Relaxed structures from a DFT study of a free-standing (111) film of 2 cation layers cut from monoclinic (P21/c) HfO2; with 4 H2O taken up on each face per 49 Å² cell

They can include metastable forms, forms that only their symmetry keeps from distorting, and reference structures, such as a clean host or a free molecule. Many lattices were held, and may come from another functional. Learned potentials proposed many of the starting structures, and made any amorphous part.

A film (16 H, 8 Hf and 24 O atoms), relaxed in r2SCAN+rVV10:
48
Lattice="7.2621 0 0 -3.1046 6.6914 0 0 0 21.9" pbc="T T F"
H 3.966 1.351 6.995
H 1.166 6.524 7.085
O 4.672 0.713 7.167
H 0.894 2.79 7.225
H 3.369 4.95 7.218
H 2.458 2.935 7.334
O 1.734 2.276 7.358
H -1.4 3.678 7.443
O 3.908 4.311 7.696
O -0.521 3.512 7.821
H -1.951 5.708 7.861
H -0.488 2.045 8.318
O -1.208 6.113 8.343
O 1.648 5.347 8.748
O -0.338 1.184 8.829
O 3.541 2.028 9.215
Hf 5.042 0.57 9.511
Hf 1.723 1.173 9.456
Hf -0.149 4.607 9.573
Hf 3.23 4.138 9.699
O 1.293 3.164 10.081
O 5.238 4.12 10.201
O 0.048 6.528 10.472
O 3.143 5.974 10.65
O 5.339 1.552 11.287
O 1.182 0.998 11.467
O 3.251 3.397 11.742
O -0.067 4.363 11.859
Hf 5.258 3.389 12.242
Hf 6.548 0.271 12.425
Hf 1.372 2.92 12.367
Hf -0.499 6.351 12.482
O -2.317 5.498 12.714
O 1.561 6.346 13.107
O -0.425 2.176 13.185
O 2.414 1.404 13.612
H 1.715 5.486 13.617
H 3.146 1.788 14.12
O 1.762 4.016 14.113
O 4.605 3.266 14.262
H 2.645 3.843 14.48
H -1.222 4.591 14.604
O -0.497 5.251 14.574
H 5.126 2.606 14.735
H 0.341 4.738 14.71
O 6.902 0.061 14.764
H 0.21 0.833 14.905
H 4.361 5.977 14.894

A film (16 H, 8 Hf and 24 O atoms), relaxed in r2SCAN+rVV10:
48
Lattice="7.2621 0 0 -3.1046 6.6914 0 0 0 21.9" pbc="T T F"
H 3.948 1.345 6.986
H 1.168 6.523 7.077
O 4.663 0.718 7.157
H 0.884 2.794 7.215
H 3.361 4.956 7.205
O 1.724 2.279 7.347
H 2.449 2.938 7.323
H -1.407 3.681 7.432
O 3.901 4.318 7.685
O -0.529 3.515 7.812
H -1.961 5.709 7.854
H -0.498 2.049 8.308
O -1.218 6.116 8.334
O 1.639 5.352 8.738
O -0.347 1.187 8.818
O 3.532 2.032 9.205
Hf 1.714 1.176 9.445
Hf 5.033 0.574 9.501
Hf -0.158 4.611 9.565
Hf 3.221 4.142 9.687
O 1.284 3.167 10.07
O 5.228 4.125 10.19
O 0.039 6.533 10.463
O 3.134 5.978 10.64
O 5.332 1.556 11.277
O 1.168 1 11.455
O 3.24 3.407 11.73
O -0.077 4.367 11.848
Hf 5.248 3.392 12.232
Hf 6.539 0.27 12.416
Hf 1.364 2.923 12.354
Hf -0.508 6.357 12.473
O -2.326 5.501 12.712
O 1.552 6.348 13.098
O -0.433 2.18 13.179
O 2.418 1.415 13.589
H 1.705 5.487 13.609
H 3.159 1.816 14.076
O 1.742 4.019 14.104
O 4.575 3.229 14.239
H 2.622 3.851 14.48
H -1.236 4.592 14.595
O -0.513 5.253 14.569
H 5.11 2.584 14.715
H 0.328 4.739 14.701
O 6.902 0.104 14.757
H 0.086 0.96 14.862
H -2.792 6.119 14.914

A film (16 H, 8 Hf and 24 O atoms), relaxed in r2SCAN+rVV10:
48
Lattice="7.2621 0 0 -3.1046 6.6914 0 0 0 22.2" pbc="T T F"
H 1.249 1.269 7.015
H 1.13 6.666 7.305
H 3.427 4.837 7.447
O 4.668 0.829 7.452
H 3.963 1.5 7.452
O 1.621 2.017 7.499
H 0.891 2.703 7.493
H -1.311 3.691 7.681
O -0.446 3.499 8.078
O 4.104 4.522 8.053
H -2.007 5.622 8.251
H -0.479 2.05 8.639
O -1.199 6.107 8.605
O 1.667 5.347 9
O -0.344 1.184 9.144
O 3.527 2.025 9.46
Hf 1.734 1.141 9.746
Hf 5.048 0.554 9.786
Hf -0.124 4.606 9.835
Hf 3.249 4.127 9.939
O 1.307 3.148 10.31
O 5.264 4.096 10.459
O 0.068 6.521 10.755
O 3.151 5.957 10.923
O 5.328 1.53 11.569
O 1.195 0.986 11.748
O 3.262 3.394 11.995
O -0.042 4.352 12.12
Hf 5.272 3.377 12.499
Hf 1.393 2.912 12.632
Hf 6.557 0.255 12.695
Hf -0.481 6.336 12.764
O -2.301 5.484 12.981
O -0.411 2.168 13.444
O 1.577 6.329 13.396
O 2.44 1.397 13.878
H 1.731 5.466 13.902
H 3.176 1.789 14.377
O 1.774 3.995 14.387
O 4.616 3.244 14.521
H 2.657 3.825 14.754
O -0.495 5.223 14.846
H -1.22 4.561 14.867
O 6.936 0.084 15.032
H 5.137 2.58 14.989
H 0.344 4.712 14.986
H 0.196 0.892 15.151
H 4.438 6.038 15.185
